Relaxed structures: LaRhGa4Si2

In LaRhGa4Si2, a fraction x of the Si atoms was replaced by Ge. Every composition used one cell of 8 atoms with 2 of these sites, and the atoms and the lattice relaxed.

LaRhGa4Si2 (P4/mmm), relaxed in BEEF-vdW (VASP):
{"group": "P4/mmm", "cell": {"a": 4.381, "c": 7.862}, "sites": [["Ga", "4i", 0, 0.5, 0.3272], ["La", "1a", 0, 0, 0], ["Rh", "1b", 0, 0, 0.5], ["Si", "2h", 0.5, 0.5, 0.1456]]}

LaRhGa4Si2 (P4/mmm), relaxed in LDA (GPAW):
{"group": "P4/mmm", "cell": {"a": 4.282, "c": 7.689}, "sites": [["Ga", "4i", 0, 0.5, 0.3293], ["La", "1a", 0, 0, 0], ["Rh", "1b", 0, 0, 0.5], ["Si", "2h", 0.5, 0.5, 0.1471]]}

LaRhGa4Si2 (P4/mmm), relaxed in HISS (our DFT code):
{"group": "P4/mmm", "cell": {"a": 4.302, "c": 7.797}, "sites": [["Ga", "4i", 0, 0.5, 0.3304], ["La", "1a", 0, 0, 0], ["Rh", "1b", 0, 0, 0.5], ["Si", "2h", 0.5, 0.5, 0.1458]]}

LaRhGa4SiGe (P4mm), relaxed in PBEsol (our DFT code):
{"group": "P4mm", "cell": {"a": 4.327, "c": 7.808}, "sites": [["Ga", "2c", 0, 0.5, 0.335], ["Ga", "2c", 0, 0.5, 0.6724], ["Ge", "1b", 0.5, 0.5, 0.1448], ["La", "1a", 0, 0, 0.9943], ["Rh", "1a", 0, 0, 0.5003], ["Si", "1b", 0.5, 0.5, 0.8458]]}

LaRhGa4SiGe (P4mm), relaxed in BEEF-vdW (VASP):
{"group": "P4mm", "cell": {"a": 4.414, "c": 7.942}, "sites": [["Ga", "2c", 0, 0.5, 0.3342], ["Ga", "2c", 0, 0.5, 0.6739], ["Ge", "1b", 0.5, 0.5, 0.143], ["La", "1a", 0, 0, 0.9941], ["Rh", "1a", 0, 0, 0.5004], ["Si", "1b", 0.5, 0.5, 0.8462]]}

LaRhGa4SiGe (P4mm), relaxed in LDA (GPAW):
{"group": "P4mm", "cell": {"a": 4.301, "c": 7.753}, "sites": [["Ga", "2c", 0, 0.5, 0.3345], ["Ga", "2c", 0, 0.5, 0.6716], ["Ge", "1b", 0.5, 0.5, 0.1458], ["La", "1a", 0, 0, 0.9953], ["Rh", "1a", 0, 0, 0.5], ["Si", "1b", 0.5, 0.5, 0.8467]]}

LaRhGa4SiGe (P4mm), relaxed in HSE06 (our DFT code):
{"group": "P4mm", "cell": {"a": 4.34, "c": 7.909}, "sites": [["Ga", "2c", 0, 0.5, 0.3368], ["Ga", "2c", 0, 0.5, 0.6713], ["Ge", "1b", 0.5, 0.5, 0.1431], ["La", "1a", 0, 0, 0.9934], ["Rh", "1a", 0, 0, 0.5002], ["Si", "1b", 0.5, 0.5, 0.8471]]}

LaRhGa4SiGe (P4mm), relaxed in HISS (our DFT code):
{"group": "P4mm", "cell": {"a": 4.324, "c": 7.862}, "sites": [["Ga", "2c", 0, 0.5, 0.3367], ["Ga", "2c", 0, 0.5, 0.6712], ["Ge", "1b", 0.5, 0.5, 0.1434], ["La", "1a", 0, 0, 0.9937], ["Rh", "1a", 0, 0, 0.4999], ["Si", "1b", 0.5, 0.5, 0.847]]}

LaRhGa4Ge2 (P4/mmm), relaxed in r2SCAN (our DFT code):
{"group": "P4/mmm", "cell": {"a": 4.384, "c": 7.903}, "sites": [["Ga", "4i", 0, 0.5, 0.335], ["Ge", "2h", 0.5, 0.5, 0.1521], ["La", "1a", 0, 0, 0], ["Rh", "1b", 0, 0, 0.5]]}

LaRhGa4Ge2 (P4/mmm), relaxed in PBEsol (our DFT code):
{"group": "P4/mmm", "cell": {"a": 4.356, "c": 7.859}, "sites": [["Ga", "4i", 0, 0.5, 0.3337], ["Ge", "2h", 0.5, 0.5, 0.1522], ["La", "1a", 0, 0, 0], ["Rh", "1b", 0, 0, 0.5]]}

LaRhGa4Ge2 (P4/mmm), relaxed in BEEF-vdW (VASP):
{"group": "P4/mmm", "cell": {"a": 4.455, "c": 8.002}, "sites": [["Ga", "4i", 0, 0.5, 0.3331], ["Ge", "2h", 0.5, 0.5, 0.1517], ["La", "1a", 0, 0, 0], ["Rh", "1b", 0, 0, 0.5]]}

LaRhGa4Ge2 (P4/mmm), relaxed in LDA (GPAW):
{"group": "P4/mmm", "cell": {"a": 4.323, "c": 7.804}, "sites": [["Ga", "4i", 0, 0.5, 0.3337], ["Ge", "2h", 0.5, 0.5, 0.152], ["La", "1a", 0, 0, 0], ["Rh", "1b", 0, 0, 0.5]]}

LaRhGa4Ge2 (P4/mmm), relaxed in HSE06 (our DFT code):
{"group": "P4/mmm", "cell": {"a": 4.368, "c": 7.963}, "sites": [["Ga", "4i", 0, 0.5, 0.3353], ["Ge", "2h", 0.5, 0.5, 0.1508], ["La", "1a", 0, 0, 0], ["Rh", "1b", 0, 0, 0.5]]}
